PtCuSbS2 (Cmc21)

This crystal was built from PtCuPS2 (Cmc21; itself a constructed crystal) by replacing P by Sb.

How was it computed?
Structure relaxed by PBEsol in the program VASP. Relaxed separately: the machine-learned potential PET-OMat-S.

Computing times, on virtual CPUs of a shared Intel Xeon server
Method | k-points | One run
PBEsol (VASP) | 8×5×8 | not given
r2SCAN (GPAW) | 8×5×8 | 10 min on 8 CPUs
TASK (VASP) | 8×5×8 | not given
HSE06 (VASP) | 8×6×8 | not given
PET-OMat-S | n/a | under 1 s on 1 CPU
One run is the wall time to compute the 10-atom cell from scratch, at fixed geometry with those k-points, plus any analysis of its bands, orbitals and charges, which differs between methods. HSE06 (VASP) takes its exact exchange from every second k-point along each axis.

The formation energy's elemental references include the S8 molecule. The density of states is a broadened average over interpolated bands, and can be 20% or more from the value at the Fermi level itself.

Where are the atoms?
The crystal is orthorhombic (Cmc21). Its primitive cell in extended XYZ format, in Å:
10
Lattice="3.8765 0 0 0 0 6.0541 1.9383 -7.9587 0" pbc="T T T"
Sb 1.938 -3.708 5.454
Sb 3.877 -4.251 2.427
S 1.938 -6.698 0.812
S 3.877 -1.261 3.839
S 1.938 -1.723 0.874
S 3.877 -6.236 3.901
Cu 1.938 -7.122 3.04
Cu 3.877 -0.837 0.013
Pt 1.938 -2.673 3.095
Pt 3.877 -5.285 0.068

What does the calculation predict?
Property | PBEsol | PET-OMat-S
Formation energy (eV/atom) | −0.418 | −0.366
Volume per atom (Å³) | 18.68 | 19.48
Bulk modulus (GPa) | 111 | 93
Density of states at E_F (states/eV per atom) | 0.18 | n/a
Shear modulus (GPa) | 41 | 38
Debye temperature from elasticity (K) | 288 | 279
Highest phonon at Γ (cm⁻¹) | 341 | 325

It has no band gap in PBEsol, and the states at the Fermi level are mainly S p, Cu d and Pt d.

What is known of its stability?
At 0 K, PBEsol finds no imaginary vibration at the zone centre.